Relaxed crystal structures

AgBi2Te4 (P-3m1), relaxed in r2SCAN+rVV10:
{"group": "P-3m1", "cell": {"a": 4.173, "c": 14.67}, "sites": [["Ag", "1a", 0, 0, 0], ["Bi", "2d", "1/3", "2/3", 0.2651], ["Te", "2d", "1/3", "2/3", 0.6052], ["Te", "2d", "1/3", "2/3", 0.8881]]}

AgBi2Te4 (R-3m), relaxed in r2SCAN+rVV10:
{"group": "R-3m", "cell": {"a": 4.522, "c": 81.047}, "sites": [["Te", "6c", 0, 0, 0.0169], ["Ag", "6c", 0, 0, 0.3589], ["Te", "6c", 0, 0, 0.3936], ["Bi", "6c", 0, 0, 0.0807], ["Te", "6c", 0, 0, 0.771], ["Bi", "6c", 0, 0, 0.4625], ["Te", "6c", 0, 0, 0.1492]]}

AgBiTe2 (Fd-3m), no spin, relaxed in r2SCAN+rVV10:
{"group": "Fd-3m", "origin": 2, "cell": {"a": 12.295}, "sites": [["Ag", "16c", 0, 0, 0], ["Bi", "16d", 0.5, 0.5, 0.5], ["Te", "32e", 0.2443, 0.2443, 0.2443]]}

AgBi2Te4 (P-1), relaxed in r2SCAN+rVV10:
{"group": "P-1", "cell": {"a": 7.533, "b": 4.392, "c": 53.803, "alpha": 89.92, "beta": 90.78, "gamma": 89.93}, "sites": [["Te", "2i", 0.116, -0.146, 0.0166], ["Te", "2i", 0.615, 1.1493, 0.0166], ["Te", "2i", 0.4079, 0.751, 0.0699], ["Te", "2i", 0.9001, 0.2669, 0.069], ["Bi", "2i", 0.5751, 0.2555, 0.1035], ["Bi", "2i", 1.0762, 0.7623, 0.0997], ["Te", "2i", 0.7465, 0.7522, 0.1405], ["Te", "2i", 0.232, 0.2605, 0.1396], ["Ag", "2i", 0.9072, 0.2541, 0.1706], ["Bi", "2i", 0.4132, 0.7581, 0.1733], ["Te", "2i", 1.0575, 0.759, 0.2043], ["Te", "2i", 0.5917, 0.2579, 0.2066], ["Bi", "2i", 0.2381, 0.2555, 0.2379], ["Ag", "2i", 0.7474, 0.7562, 0.2388], ["Te", "2i", 0.4245, 0.7571, 0.2716], ["Te", "2i", 0.896, 0.2559, 0.2706], ["Ag", "2i", 0.5711, 0.255, 0.3034], ["Bi", "2i", 0.0812, 0.7548, 0.3043], ["Te", "2i", 0.7279, 0.7539, 0.3354], ["Te", "2i", 0.261, 0.2542, 0.338], ["Bi", "2i", 0.9052, 0.2533, 0.3689], ["Ag", "2i", 0.4134, 0.7533, 0.3717], ["Te", "2i", 0.0856, 0.7523, 0.4025], ["Te", "2i", 0.5708, 0.2526, 0.4016], ["Bi", "2i", 0.2452, 0.2513, 0.4426], ["Bi", "2i", 0.7472, 0.7515, 0.4386], ["Te", "2i", 0.4195, 0.7505, 0.473], ["Te", "2i", 0.9113, 0.2507, 0.472]]}

AgBi2Te4 (P3m1), relaxed in r2SCAN+rVV10:
{"group": "P3m1", "cell": {"a": 4.366, "c": 93.538}, "sites": [["Te", "1a", 0, 0, 0], ["Bi", "1b", "1/3", "2/3", 0.0185], ["Te", "1c", "2/3", "1/3", 0.0401], ["Ag", "1a", 0, 0, 0.0551], ["Te", "1b", "1/3", "2/3", 0.0744], ["Bi", "1c", "2/3", "1/3", 0.0939], ["Te", "1a", 0, 0, 0.1146], ["Ag", "1b", "1/3", "2/3", 0.131], ["Te", "1c", "2/3", "1/3", 0.1491], ["Bi", "1a", 0, 0, 0.169], ["Te", "1b", "1/3", "2/3", 0.1893], ["Ag", "1c", "2/3", "1/3", 0.2063], ["Te", "1a", 0, 0, 0.224], ["Bi", "1b", "1/3", "2/3", 0.244], ["Te", "1c", "2/3", "1/3", 0.2641], ["Ag", "1a", 0, 0, 0.2815], ["Te", "1b", "1/3", "2/3", 0.2988], ["Bi", "1c", "2/3", "1/3", 0.319], ["Te", "1a", 0, 0, 0.339], ["Ag", "1b", "1/3", "2/3", 0.3566], ["Te", "1c", "2/3", "1/3", 0.3737], ["Bi", "1a", 0, 0, 0.3939], ["Te", "1b", "1/3", "2/3", 0.4138], ["Ag", "1c", "2/3", "1/3", 0.4319], ["Te", "1a", 0, 0, 0.4483], ["Bi", "1b", "1/3", "2/3", 0.469], ["Te", "1c", "2/3", "1/3", 0.4886], ["Ag", "1a", 0, 0, 0.5077], ["Te", "1b", "1/3", "2/3", 0.5228], ["Bi", "1c", "2/3", "1/3", 0.5443], ["Te", "1a", 0, 0, 0.563], ["Te", "1b", "1/3", "2/3", 0.5924], ["Te", "1c", "2/3", "1/3", 0.6111], ["Te", "1a", 0, 0, 0.63], ["Te", "1b", "1/3", "2/3", 0.6601], ["Bi", "1c", "2/3", "1/3", 0.6786], ["Te", "1a", 0, 0, 0.7007], ["Bi", "1b", "1/3", "2/3", 0.7226], ["Te", "1c", "2/3", "1/3", 0.7411], ["Te", "1b", "1/3", "2/3", 0.774], ["Bi", "1a", 0, 0, 0.7924], ["Te", "1c", "2/3", "1/3", 0.8145], ["Bi", "1b", "1/3", "2/3", 0.8364], ["Te", "1a", 0, 0, 0.8549], ["Te", "1b", "1/3", "2/3", 0.8878], ["Bi", "1c", "2/3", "1/3", 0.9062], ["Te", "1a", 0, 0, 0.9282], ["Bi", "1b", "1/3", "2/3", 0.9502], ["Te", "1c", "2/3", "1/3", 0.9687]]}

AgBi2Te4 (P3m1), relaxed in r2SCAN+rVV10:
{"group": "P3m1", "cell": {"a": 4.382, "c": 79.418}, "sites": [["Te", "1a", 0, 0, 0], ["Bi", "1b", "1/3", "2/3", 0.0218], ["Te", "1c", "2/3", "1/3", 0.047], ["Ag", "1a", 0, 0, 0.0645], ["Te", "1b", "1/3", "2/3", 0.0873], ["Bi", "1c", "2/3", "1/3", 0.1102], ["Te", "1a", 0, 0, 0.1345], ["Ag", "1b", "1/3", "2/3", 0.1534], ["Te", "1c", "2/3", "1/3", 0.1751], ["Bi", "1a", 0, 0, 0.1982], ["Te", "1b", "1/3", "2/3", 0.2222], ["Ag", "1c", "2/3", "1/3", 0.2417], ["Te", "1a", 0, 0, 0.263], ["Bi", "1b", "1/3", "2/3", 0.2862], ["Te", "1c", "2/3", "1/3", 0.3101], ["Ag", "1a", 0, 0, 0.3297], ["Te", "1b", "1/3", "2/3", 0.3509], ["Bi", "1c", "2/3", "1/3", 0.3741], ["Te", "1a", 0, 0, 0.398], ["Ag", "1b", "1/3", "2/3", 0.4176], ["Te", "1c", "2/3", "1/3", 0.4387], ["Bi", "1a", 0, 0, 0.462], ["Te", "1b", "1/3", "2/3", 0.486], ["Ag", "1c", "2/3", "1/3", 0.506], ["Te", "1a", 0, 0, 0.5258], ["Te", "1b", "1/3", "2/3", 0.549], ["Te", "1c", "2/3", "1/3", 0.5703], ["Te", "1a", 0, 0, 0.6045], ["Bi", "1b", "1/3", "2/3", 0.6265], ["Te", "1c", "2/3", "1/3", 0.6519], ["Bi", "1a", 0, 0, 0.678], ["Te", "1b", "1/3", "2/3", 0.6995], ["Te", "1c", "2/3", "1/3", 0.7366], ["Bi", "1a", 0, 0, 0.7583], ["Te", "1b", "1/3", "2/3", 0.7838], ["Bi", "1c", "2/3", "1/3", 0.8098], ["Te", "1a", 0, 0, 0.8314], ["Te", "1b", "1/3", "2/3", 0.8685], ["Bi", "1c", "2/3", "1/3", 0.8902], ["Te", "1a", 0, 0, 0.9157], ["Bi", "1b", "1/3", "2/3", 0.9418], ["Te", "1c", "2/3", "1/3", 0.9634]]}

AgBi2Te4 (R3), relaxed in r2SCAN+rVV10:
{"group": "R3", "cell": {"a": 11.621, "c": 62.244}, "sites": [["Te", "3a", 0, 0, 0], ["Bi", "9b", 0.1428, 0.4371, 0.0005], ["Bi", "9b", 0.851, 0.5729, -0.0009], ["Te", "3a", 0, 0, 0.3645], ["Te", "9b", 0.15, 0.4289, 0.3649], ["Te", "9b", 0.8656, 0.5817, 0.3643], ["Ag", "3a", 0, 0, 0.727], ["Bi", "9b", 0.136, 0.4212, 0.7267], ["Ag", "9b", 0.8598, 0.5713, 0.7268], ["Te", "3a", 0, 0, 0.088], ["Te", "9b", 0.1486, 0.4367, 0.0861], ["Te", "9b", 0.8568, 0.567, 0.0864], ["Bi", "3a", 0, 0, 0.4557], ["Bi", "9b", 0.1365, 0.4309, 0.4529], ["Bi", "9b", 0.8638, 0.5807, 0.4532], ["Te", "3a", 0, 0, 0.8134], ["Te", "9b", 0.1432, 0.4294, 0.8138], ["Te", "9b", 0.8563, 0.5738, 0.8145], ["Te", "3a", 0, 0, 0.6372], ["Te", "9b", 0.1447, 0.4273, 0.637], ["Te", "9b", 0.8584, 0.5729, 0.6376], ["Ag", "3a", 0, 0, 0.2749], ["Ag", "9b", 0.1373, 0.4254, 0.2754], ["Ag", "9b", 0.8605, 0.57, 0.2748], ["Te", "3a", 0, 0, 0.9197], ["Te", "9b", 0.1452, 0.426, 0.92], ["Te", "9b", 0.8533, 0.5633, 0.9193], ["Te", "3a", 0, 0, 0.5548], ["Bi", "9b", 0.144, 0.4285, 0.5545], ["Bi", "9b", 0.858, 0.5703, 0.5542], ["Te", "3a", 0, 0, 0.193], ["Te", "9b", 0.1476, 0.4355, 0.194], ["Te", "9b", 0.8557, 0.5721, 0.1935]]}

AgBi2Te4 (C2/m), relaxed in r2SCAN+rVV10:
{"group": "C2/m", "cell": {"a": 14.168, "b": 4.413, "c": 16.005, "beta": 117.05}, "sites": [["Ag", "2a", 0, 0, 0], ["Ag", "2c", 0, 0, 0.5], ["Bi", "4i", 0.2179, 0, 0.3752], ["Bi", "4i", 0.3479, 0, 0.1399], ["Te", "4i", 0.0142, 0, 0.1758], ["Te", "4i", 0.6649, 0, 0.0507], ["Te", "4i", 0.8321, 0, 0.3197], ["Te", "4i", 0.406, 0, 0.5704]]}

AgBi2Te4 (P1), relaxed in r2SCAN+rVV10:
{"group": "P1", "cell": {"a": 4.392, "b": 4.409, "c": 144.904, "alpha": 90.47, "beta": 89.08, "gamma": 119.74}, "sites": [["Te", "1a", 0, 0, 0], ["Bi", "1a", 0.3182, 0.6683, 0.0118], ["Te", "1a", 0.6531, 0.3294, 0.0257], ["Ag", "1a", 0.9718, 1.0004, 0.0351], ["Te", "1a", 0.2355, 0.6622, 0.0477], ["Bi", "1a", 0.5973, 0.3346, 0.0603], ["Te", "1a", 0.8822, 0.9902, 0.0735], ["Ag", "1a", 0.2522, 0.6646, 0.084], ["Te", "1a", 0.6479, 0.3959, 0.0958], ["Bi", "1a", 0.9295, 1.0162, 0.1086], ["Te", "1a", 0.3006, 0.7293, 0.1216], ["Ag", "1a", 0.5661, 0.3329, 0.1327], ["Te", "1a", 0.8916, 0.927, 0.1442], ["Bi", "1a", 0.2216, 0.6418, 0.157], ["Te", "1a", 0.547, 0.2585, 0.1699], ["Ag", "1a", 0.8792, 0.9954, 0.1812], ["Te", "1a", 0.1342, 0.6583, 0.1926], ["Bi", "1a", 0.5061, 0.3218, 0.2054], ["Te", "1a", 0.7843, 0.9855, 0.2183], ["Ag", "1a", 0.176, 0.6486, 0.2295], ["Te", "1a", 0.5699, 0.3863, 0.2409], ["Bi", "1a", 0.8539, 1.0068, 0.2538], ["Te", "1a", 0.2235, 0.7195, 0.2667], ["Ag", "1a", 0.5137, 0.3288, 0.2779], ["Te", "1a", 0.809, 0.939, 0.2891], ["Bi", "1a", 0.1721, 0.645, 0.302], ["Te", "1a", 0.4618, 0.269, 0.3149], ["Ag", "1a", 0.8366, 0.9701, 0.326], ["Te", "1a", 0.2143, 0.6709, 0.3373], ["Bi", "1a", 0.4985, 0.2943, 0.3501], ["Te", "1a", 0.8652, 1.001, 0.363], ["Ag", "1a", 0.1329, 0.6072, 0.3743], ["Te", "1a", 0.4593, 0.2125, 0.3856], ["Bi", "1a", 0.7857, 0.9191, 0.3984], ["Te", "1a", 0.113, 0.5425, 0.4113], ["Ag", "1a", 0.4223, 0.2434, 0.4225], ["Te", "1a", 0.7315, 0.9443, 0.4337], ["Bi", "1a", 0.0583, 0.5682, 0.4466], ["Te", "1a", 0.3848, 0.2745, 0.4595], ["Ag", "1a", 0.7061, 0.882, 0.4707], ["Te", "1a", -0.0149, 0.4911, 0.4819], ["Bi", "1a", 0.3444, 0.1999, 0.4948], ["Te", "1a", 0.6371, 0.8229, 0.5077], ["Ag", "1a", 1.0054, 0.5364, 0.5191], ["Te", "1a", 0.3614, 0.2305, 0.5298], ["Bi", "1a", 0.6589, 0.8596, 0.543], ["Te", "1a", 1.0077, 0.5536, 0.5554], ["Te", "1a", 0.3001, 0.1752, 0.571], ["Te", "1a", 0.5741, 0.739, 0.5829], ["Te", "1a", 0.9498, 0.4886, 0.5969], ["Te", "1a", 0.3109, 0.2332, 0.6102], ["Te", "1a", 0.5838, 0.7855, 0.6222], ["Te", "1a", 0.8874, 0.3925, 0.6404], ["Bi", "1a", 0.2187, 0.0673, 0.6523], ["Te", "1a", 0.5357, 0.7145, 0.6662], ["Bi", "1a", 0.8653, 0.3873, 0.6804], ["Te", "1a", 0.1887, 0.0459, 0.6921], ["Te", "1a", 0.5071, 0.7027, 0.7124], ["Bi", "1a", 0.8341, 0.3685, 0.7242], ["Te", "1a", 0.1593, 0.0327, 0.7382], ["Bi", "1a", 0.485, 0.698, 0.7523], ["Te", "1a", 0.8117, 0.3631, 0.7641], ["Te", "1a", 0.1333, 0.0266, 0.7844], ["Bi", "1a", 0.4602, 0.692, 0.7962], ["Te", "1a", 0.7857, 0.3569, 0.8102], ["Bi", "1a", 0.1112, 0.0218, 0.8243], ["Te", "1a", 0.4381, 0.6872, 0.836], ["Te", "1a", 0.7597, 0.3507, 0.8564], ["Bi", "1a", 0.0866, 0.0162, 0.8682], ["Te", "1a", 0.4121, 0.681, 0.8821], ["Bi", "1a", 0.7376, 0.346, 0.8963], ["Te", "1a", 0.0644, 0.0114, 0.908], ["Te", "1a", 0.3854, 0.6748, 0.9283], ["Bi", "1a", 0.7118, 0.3403, 0.9401], ["Te", "1a", 0.0379, 0.005, 0.9541], ["Bi", "1a", 0.3623, 0.6704, 0.9683], ["Te", "1a", 0.6898, 0.3356, 0.98]]}

Ag2Bi4Te7 (P21/m), no spin, relaxed in r2SCAN+rVV10:
{"group": "P2_1/m", "cell": {"a": 7.522, "b": 4.389, "c": 24.82, "beta": 96.34}, "sites": [["Te", "2e", 0.7647, 0.75, 0.001], ["Ag", "2e", 0.9342, 0.25, 0.0706], ["Bi", "2e", 0.4447, 0.75, 0.0725], ["Te", "2e", 0.1128, 0.75, 0.1405], ["Te", "2e", 0.6481, 0.25, 0.1461], ["Bi", "2e", 0.3138, 0.25, 0.2137], ["Ag", "2e", 0.8242, 0.75, 0.2196], ["Te", "2e", 0.518, 0.75, 0.2869], ["Te", "2e", 0.0023, 0.25, 0.285], ["Bi", "2e", 0.7055, 0.25, 0.3745], ["Bi", "2e", 0.2047, 0.75, 0.3658], ["Te", "2e", 0.9011, 0.75, 0.4409], ["Te", "2e", 0.3919, 0.25, 0.4387]]}

AgBi2Te4 (R-3m), relaxed in r2SCAN:
{"group": "R-3m", "cell": {"a": 4.55, "c": 82.314}, "sites": [["Te", "6c", 0, 0, 0.0167], ["Ag", "6c", 0, 0, 0.3586], ["Te", "6c", 0, 0, 0.3932], ["Bi", "6c", 0, 0, 0.08], ["Te", "6c", 0, 0, 0.7701], ["Bi", "6c", 0, 0, 0.4613], ["Te", "6c", 0, 0, 0.1476]]}

AgBi2Te4 (C2/m), relaxed in r2SCAN+rVV10:
{"group": "C2/m", "cell": {"a": 7.592, "b": 4.356, "c": 80.23, "beta": 90.34}, "sites": [["Ag", "4i", 0.0156, 0, 0.0319], ["Ag", "4i", 0.3405, 0, 0.7138], ["Ag", "4i", 0.3185, 0, 0.1971], ["Bi", "4i", 0.0013, 0, 0.54], ["Bi", "4i", -0.0103, 0, 0.2416], ["Bi", "4i", 0.3271, 0, 0.9247], ["Bi", "4i", 0.3305, 0, 0.4088], ["Bi", "4i", 0.328, 0, 0.3292], ["Bi", "4i", 0.3493, 0, 0.846], ["Te", "4i", 0.0063, 0, 0.9033], ["Te", "4i", 0.0035, 0, 0.6127], ["Te", "4i", 0.0063, 0, 0.6958], ["Te", "4i", 0.0179, 0, 0.8211], ["Te", "4i", 0.2855, 0, 0.988], ["Te", "4i", 0.3433, 0, 0.7818], ["Te", "4i", 0.3251, 0, 0.0496], ["Te", "4i", 0.3147, 0, 0.1323], ["Te", "4i", 0.3327, 0, 0.4815], ["Te", "4i", 0.3354, 0, 0.5655], ["Te", "4i", 0.3381, 0, 0.6492], ["Te", "4i", 0.3251, 0, 0.2649]]}

Ag2Bi3Te6 (R-3m), no spin, relaxed in r2SCAN+rVV10:
{"group": "R-3m", "cell": {"a": 4.343, "c": 61.57}, "sites": [["Bi", "3a", 0, 0, 0], ["Te", "6c", 0, 0, 0.364], ["Ag", "6c", 0, 0, 0.7252], ["Te", "6c", 0, 0, 0.0823], ["Bi", "6c", 0, 0, 0.4485], ["Te", "6c", 0, 0, 0.8103]]}

AgBi2Te4 (Pm), relaxed in r2SCAN+rVV10:
{"group": "Pm", "cell": {"a": 7.602, "b": 4.377, "c": 53.444, "beta": 87.58}, "sites": [["Te", "1a", 0.708, 0, 0.0179], ["Te", "1b", 0.2081, 0.5, 0.0179], ["Ag", "1a", 0.9981, 0, 0.0478], ["Ag", "1b", 0.4981, 0.5, 0.0478], ["Te", "1a", 0.2986, 0, 0.0743], ["Te", "1b", 0.7986, 0.5, 0.0743], ["Bi", "1a", 0.6344, 0, 0.1126], ["Bi", "1b", 0.1343, 0.5, 0.1126], ["Te", "1a", 0.944, 0, 0.1446], ["Te", "1b", 0.444, 0.5, 0.1446], ["Te", "1a", 0.2473, 0, 0.1997], ["Te", "1b", 0.747, 0.5, 0.1998], ["Bi", "1a", 0.571, 0, 0.232], ["Bi", "1b", 0.0714, 0.5, 0.2319], ["Te", "1a", 0.8915, 0, 0.2702], ["Te", "1b", 0.3912, 0.5, 0.2703], ["Bi", "1a", 0.2127, 0, 0.3086], ["Bi", "1b", 0.7138, 0.5, 0.3084], ["Te", "1a", 0.5368, 0, 0.3406], ["Te", "1b", 0.0359, 0.5, 0.3408], ["Te", "1a", 0.8489, 0, 0.3966], ["Te", "1b", 0.3571, 0.5, 0.3955], ["Bi", "1a", 0.1764, 0, 0.4261], ["Bi", "1b", 0.6762, 0.5, 0.4301], ["Te", "1a", 0.4911, 0, 0.4673], ["Te", "1b", 0.0053, 0.5, 0.4664], ["Bi", "1a", 0.818, 0, 0.5001], ["Ag", "1b", 0.3267, 0.5, 0.4973], ["Te", "1a", 0.1651, 0, 0.5311], ["Te", "1b", 0.6332, 0.5, 0.5339], ["Ag", "1a", 0.4708, 0, 0.5659], ["Bi", "1b", 0.9796, 0.5, 0.565], ["Te", "1a", 0.7879, 0, 0.5991], ["Te", "1b", 0.3145, 0.5, 0.5976], ["Bi", "1a", 0.1232, 0, 0.6317], ["Ag", "1b", 0.6322, 0.5, 0.6308], ["Te", "1a", 0.4695, 0, 0.6628], ["Te", "1b", 0.9379, 0.5, 0.6657], ["Ag", "1a", 0.7756, 0, 0.6994], ["Bi", "1b", 0.2848, 0.5, 0.6966], ["Te", "1a", 0.0979, 0, 0.7303], ["Te", "1b", 0.6123, 0.5, 0.7293], ["Bi", "1a", 0.4257, 0, 0.7666], ["Bi", "1b", 0.9252, 0.5, 0.7706], ["Te", "1a", 0.7453, 0, 0.8013], ["Te", "1b", 0.2536, 0.5, 0.8], ["Te", "1a", 0.0539, 0, 0.8554], ["Te", "1b", 0.5527, 0.5, 0.8555], ["Bi", "1a", 0.3625, 0, 0.8875], ["Bi", "1b", 0.8635, 0.5, 0.8873], ["Te", "1a", 0.699, 0, 0.9257], ["Te", "1b", 0.1985, 0.5, 0.9258], ["Ag", "1a", -0.0011, 0, 0.9523], ["Ag", "1b", 0.4994, 0.5, 0.9522], ["Te", "1a", 0.2894, 0, 0.9821], ["Te", "1b", 0.7891, 0.5, 0.9821]]}
